Relaxed structures from a DFT study of cyclo[C(CHCH3)CHCHCHCH] adsorbed on Al/Ir-terminated IrAl(110)

They can include metastable forms and reference structures, such as a clean host or a free molecule. Learned potentials proposed many of the starting structures, and made any amorphous part.

A slab (Al32C7H8Ir32), relaxed in rev-vdW-DF2 with the first 32 atoms held:
79
Lattice="10.4141 0 0 -3.4714 9.8185 0 0 0 25" pbc="T T F"
Ir 0.868 1.227 6
Al 3.471 1.227 6
Ir 6.075 1.227 6
Al 8.678 1.227 6
Al 0 3.682 6
Ir 2.603 3.682 6
Al 5.207 3.682 6
Ir 7.81 3.682 6
Ir -0.868 6.136 6
Al 1.736 6.136 6
Ir 4.339 6.136 6
Al 6.943 6.136 6
Al -1.736 8.591 6
Ir 0.868 8.591 6
Al 3.471 8.591 6
Ir 6.075 8.591 6
Al 0 0 8.126
Ir 2.603 0 8.126
Al 5.207 0 8.126
Ir 7.81 0 8.126
Ir -0.868 2.455 8.126
Al 1.736 2.455 8.126
Ir 4.339 2.455 8.126
Al 6.943 2.455 8.126
Al -1.736 4.909 8.126
Ir 0.868 4.909 8.126
Al 3.471 4.909 8.126
Ir 6.075 4.909 8.126
Ir -2.603 7.364 8.126
Al 0 7.364 8.126
Ir 2.603 7.364 8.126
Al 5.207 7.364 8.126
Ir 0.907 1.204 10.231
Ir 6.069 1.234 10.191
Al 0.003 3.683 10.247
Ir 2.611 3.678 10.195
Ir 7.803 3.686 10.193
Ir 4.346 6.13 10.194
Ir -0.909 6.159 10.222
Ir 0.833 8.621 10.219
Al 3.47 8.586 10.242
Ir 6.11 8.56 10.231
Al 3.481 1.241 10.314
Al 8.68 1.229 10.272
Al 5.207 3.683 10.258
Al 1.742 6.131 10.275
Al 6.935 6.124 10.319
Al -1.74 8.593 10.305
Ir 4.317 9.786 12.248
Ir -0.845 2.483 12.259
Ir 4.375 2.506 12.299
Ir 0.847 4.884 12.267
Ir 6.039 4.858 12.301
Ir 2.62 7.391 12.265
Al 0.082 7.308 12.374
Ir -0.892 9.781 12.441
Al 5.224 0.04 12.455
Al 10.328 0.064 12.478
Al 6.976 2.432 12.527
Al 1.762 2.48 12.465
Al 8.646 4.878 12.464
Al 5.193 7.328 12.461
Ir -2.573 7.402 12.456
Al 3.438 4.933 12.552
C -1.511 7.529 14.409
C -0.651 8.775 14.403
C 1.942 0.095 14.56
C 7.528 7.941 14.59
H -1.122 6.605 14.844
H 0.347 8.745 14.847
C -2.896 9.403 14.857
H 2.285 1.013 15.039
H 6.806 7.281 15.072
H 7.835 0.369 15.273
C 9.976 0.335 15.361
H -0.245 1.406 15.49
H 5.032 8.586 15.644
C 5.173 9.662 15.808
H 8.511 0.056 16.884

A slab (Al32C7H8Ir32), relaxed in rev-vdW-DF2 with the first 32 atoms held:
79
Lattice="10.4141 0 0 -3.4714 9.8185 0 0 0 25" pbc="T T F"
Ir 0.868 1.227 6
Al 3.471 1.227 6
Ir 6.075 1.227 6
Al 8.678 1.227 6
Al 0 3.682 6
Ir 2.603 3.682 6
Al 5.207 3.682 6
Ir 7.81 3.682 6
Ir -0.868 6.136 6
Al 1.736 6.136 6
Ir 4.339 6.136 6
Al 6.943 6.136 6
Al -1.736 8.591 6
Ir 0.868 8.591 6
Al 3.471 8.591 6
Ir 6.075 8.591 6
Al 0 0 8.126
Ir 2.603 0 8.126
Al 5.207 0 8.126
Ir 7.81 0 8.126
Ir -0.868 2.455 8.126
Al 1.736 2.455 8.126
Ir 4.339 2.455 8.126
Al 6.943 2.455 8.126
Al -1.736 4.909 8.126
Ir 0.868 4.909 8.126
Al 3.471 4.909 8.126
Ir 6.075 4.909 8.126
Ir -2.603 7.364 8.126
Al 0 7.364 8.126
Ir 2.603 7.364 8.126
Al 5.207 7.364 8.126
Ir 0.902 1.197 10.219
Al 8.679 1.232 10.242
Ir 6.039 1.258 10.231
Ir 2.645 3.659 10.223
Ir 7.803 3.689 10.195
Ir -0.876 6.141 10.195
Al 1.732 6.136 10.247
Ir 4.346 6.133 10.193
Ir 0.828 8.614 10.231
Ir 6.08 8.584 10.191
Al 3.476 1.226 10.305
Al -0.007 3.687 10.275
Al 5.215 3.694 10.318
Al 6.942 6.136 10.258
Al -1.746 8.578 10.314
Al 3.47 8.59 10.272
Ir 7.832 0.032 12.248
Ir 9.529 2.427 12.265
Ir 0.889 4.934 12.267
Ir 6.11 4.961 12.301
Ir 2.58 7.335 12.259
Ir 7.774 7.313 12.299
Ir 2.626 0.038 12.441
Al 1.653 2.511 12.373
Ir 4.31 2.415 12.457
Al 6.957 2.49 12.462
Al 3.503 4.941 12.463
Al -0.027 7.339 12.465
Al 5.173 7.386 12.526
Al 1.821 9.754 12.479
Al 6.925 9.779 12.455
Al -1.703 4.885 12.551
C 2.384 1.051 14.402
C 3.249 2.292 14.409
C 4.622 1.874 14.591
C -0.215 9.727 14.56
H 1.385 1.085 14.844
H 2.864 3.218 14.844
C 4.625 0.412 14.859
H -0.563 8.81 15.04
H 5.348 2.53 15.072
H 4.303 9.446 15.257
C 2.163 9.475 15.364
H 1.965 8.405 15.493
H 7.108 1.22 15.665
C 6.969 0.141 15.81
H 3.642 9.725 16.879

A slab (Al32C7H8Ir32), relaxed in rev-vdW-DF2 with the first 32 atoms held:
79
Lattice="10.4141 0 0 -3.4714 9.8185 0 0 0 25" pbc="T T F"
Ir 0.868 1.227 6
Al 3.471 1.227 6
Ir 6.075 1.227 6
Al 8.678 1.227 6
Al 0 3.682 6
Ir 2.603 3.682 6
Al 5.207 3.682 6
Ir 7.81 3.682 6
Ir -0.868 6.136 6
Al 1.736 6.136 6
Ir 4.339 6.136 6
Al 6.943 6.136 6
Al -1.736 8.591 6
Ir 0.868 8.591 6
Al 3.471 8.591 6
Ir 6.075 8.591 6
Al 0 0 8.126
Ir 2.603 0 8.126
Al 5.207 0 8.126
Ir 7.81 0 8.126
Ir -0.868 2.455 8.126
Al 1.736 2.455 8.126
Ir 4.339 2.455 8.126
Al 6.943 2.455 8.126
Al -1.736 4.909 8.126
Ir 0.868 4.909 8.126
Al 3.471 4.909 8.126
Ir 6.075 4.909 8.126
Ir -2.603 7.364 8.126
Al 0 7.364 8.126
Ir 2.603 7.364 8.126
Al 5.207 7.364 8.126
Ir 0.862 1.221 10.187
Ir 6.033 1.248 10.214
Ir 2.589 3.694 10.232
Ir 7.812 3.681 10.193
Ir -0.829 6.105 10.219
Ir 4.32 6.158 10.21
Al 6.956 6.153 10.236
Ir 0.897 8.582 10.213
Ir 6.066 8.601 10.192
Al 3.467 1.226 10.296
Al 8.66 1.224 10.256
Al -0.014 3.666 10.286
Al 5.205 3.679 10.305
Al 1.74 6.143 10.308
Al -1.736 8.585 10.27
Al 3.469 8.611 10.307
Ir 6.141 4.978 12.244
Ir 7.817 0.044 12.292
Ir 9.507 2.414 12.275
Ir 7.792 7.352 12.271
Ir -0.899 9.812 12.283
Al 1.688 2.417 12.372
Ir 4.339 2.453 12.416
Ir 0.863 4.934 12.413
Al 3.576 4.919 12.399
Ir 2.542 7.343 12.415
Al -0.074 7.398 12.432
Al 5.21 0.008 12.515
Al 6.926 2.48 12.49
Al -1.724 4.899 12.51
Al 5.207 7.432 12.461
Al 6.934 9.791 12.567
C 1.608 4.319 14.468
C 1.219 5.709 14.482
C 2.457 6.547 14.506
C 3.872 2.994 14.555
C 3.083 4.253 14.621
C 3.548 5.564 14.699
H 3.241 2.162 14.905
H 0.971 3.528 14.87
H 4.588 5.846 14.867
H 5.846 3.822 15.027
H 0.302 6.062 14.959
H 2.453 7.433 15.15
H 5.683 2.088 15.368
C 5.15 3.049 15.391
H 4.904 3.284 16.444

A slab (Al32C7H8Ir32), relaxed in rev-vdW-DF2 with the first 32 atoms held:
79
Lattice="10.4141 0 0 -3.4714 9.8185 0 0 0 25" pbc="T T F"
Ir 0.868 1.227 6
Al 3.471 1.227 6
Ir 6.075 1.227 6
Al 8.678 1.227 6
Al 0 3.682 6
Ir 2.603 3.682 6
Al 5.207 3.682 6
Ir 7.81 3.682 6
Ir -0.868 6.136 6
Al 1.736 6.136 6
Ir 4.339 6.136 6
Al 6.943 6.136 6
Al -1.736 8.591 6
Ir 0.868 8.591 6
Al 3.471 8.591 6
Ir 6.075 8.591 6
Al 0 0 8.126
Ir 2.603 0 8.126
Al 5.207 0 8.126
Ir 7.81 0 8.126
Ir -0.868 2.455 8.126
Al 1.736 2.455 8.126
Ir 4.339 2.455 8.126
Al 6.943 2.455 8.126
Al -1.736 4.909 8.126
Ir 0.868 4.909 8.126
Al 3.471 4.909 8.126
Ir 6.075 4.909 8.126
Ir -2.603 7.364 8.126
Al 0 7.364 8.126
Ir 2.603 7.364 8.126
Al 5.207 7.364 8.126
Ir 0.906 1.209 10.205
Ir 6.073 1.229 10.197
Ir 2.602 3.682 10.198
Ir 7.809 3.684 10.2
Ir -0.888 6.15 10.237
Ir 4.338 6.134 10.191
Ir 0.84 8.609 10.214
Ir 6.102 8.568 10.205
Al 3.479 1.24 10.306
Al 8.684 1.222 10.268
Al -0.007 3.672 10.255
Al 5.203 3.676 10.252
Al 1.734 6.141 10.268
Al 6.933 6.118 10.289
Al -1.732 8.598 10.313
Al 3.478 8.598 10.25
Ir 4.365 2.495 12.288
Ir 9.539 2.463 12.267
Ir 0.862 4.879 12.255
Ir 6.035 4.861 12.266
Ir 2.62 7.4 12.254
Ir 4.326 9.812 12.272
Ir 2.582 0.002 12.421
Al 10.367 0.033 12.445
Ir 7.76 7.383 12.351
Al 5.209 0.031 12.468
Al 1.747 2.449 12.488
Al 6.959 2.437 12.544
Al 3.452 4.931 12.511
Al 5.184 7.348 12.481
Al 0.055 7.35 12.483
Al 8.649 4.889 12.554
C -2.241 7.194 14.542
C -0.82 9.38 14.587
C -0.966 7.915 14.693
H 1.713 0.032 14.924
C -1.947 5.793 14.86
C 0.036 6.956 14.956
H 7.266 7.653 14.954
H 7.703 5.043 15.067
C -0.577 5.663 15.08
H 1.088 7.166 15.139
H 1.318 9.536 15.069
H 3.874 1.222 15.28
H -0.053 4.742 15.33
C 3.815 0.131 15.388
H 0.231 9.703 16.46

A slab (Al32C7H8Ir32), relaxed in rev-vdW-DF2 with the first 32 atoms held:
79
Lattice="10.4141 0 0 -3.4714 9.8185 0 0 0 25" pbc="T T F"
Ir 0.868 1.227 6
Al 3.471 1.227 6
Ir 6.075 1.227 6
Al 8.678 1.227 6
Al 0 3.682 6
Ir 2.603 3.682 6
Al 5.207 3.682 6
Ir 7.81 3.682 6
Ir -0.868 6.136 6
Al 1.736 6.136 6
Ir 4.339 6.136 6
Al 6.943 6.136 6
Al -1.736 8.591 6
Ir 0.868 8.591 6
Al 3.471 8.591 6
Ir 6.075 8.591 6
Al 0 0 8.126
Ir 2.603 0 8.126
Al 5.207 0 8.126
Ir 7.81 0 8.126
Ir -0.868 2.455 8.126
Al 1.736 2.455 8.126
Ir 4.339 2.455 8.126
Al 6.943 2.455 8.126
Al -1.736 4.909 8.126
Ir 0.868 4.909 8.126
Al 3.471 4.909 8.126
Ir 6.075 4.909 8.126
Ir -2.603 7.364 8.126
Al 0 7.364 8.126
Ir 2.603 7.364 8.126
Al 5.207 7.364 8.126
Ir 6.112 1.2 10.219
Ir 0.818 1.257 10.238
Ir 2.596 3.684 10.195
Ir 7.851 3.662 10.222
Ir -0.864 6.136 10.19
Al 1.736 6.141 10.246
Ir 4.334 6.137 10.192
Ir 0.87 8.592 10.192
Ir 6.035 8.616 10.229
Al 3.47 1.232 10.251
Al 8.682 1.232 10.331
Al 0.009 3.693 10.308
Al 5.202 3.684 10.274
Al 6.94 6.138 10.253
Al -1.738 8.594 10.273
Al 3.459 8.58 10.296
Ir 2.618 0.029 12.261
Ir 4.321 2.437 12.27
Ir 6.09 4.922 12.271
Ir 0.906 4.972 12.275
Ir 2.568 7.324 12.278
Ir 7.794 7.346 12.264
Al 6.861 2.495 12.381
Al 5.185 7.326 12.443
Ir 7.808 0.026 12.455
Ir -0.852 2.474 12.529
Al 1.762 2.491 12.47
Al -1.722 4.949 12.451
Al -0.028 7.394 12.534
Al -3.395 9.775 12.481
Al 1.707 9.795 12.479
Al 3.501 4.895 12.552
C 7.925 0.871 14.476
C 9.201 1.647 14.606
C 9.255 3.068 14.704
C 4.794 9.3 14.652
H 8.277 3.55 14.838
H 6.999 1.307 14.865
C -0.185 0.676 15.006
H 4.072 8.55 14.976
C 6.211 9.236 15.033
H 0.855 0.924 15.211
H 0.071 4.801 15.16
H 0.925 3.261 15.315
H 6.744 8.317 15.272
C -0.047 3.752 15.462
H -0.285 3.729 16.541
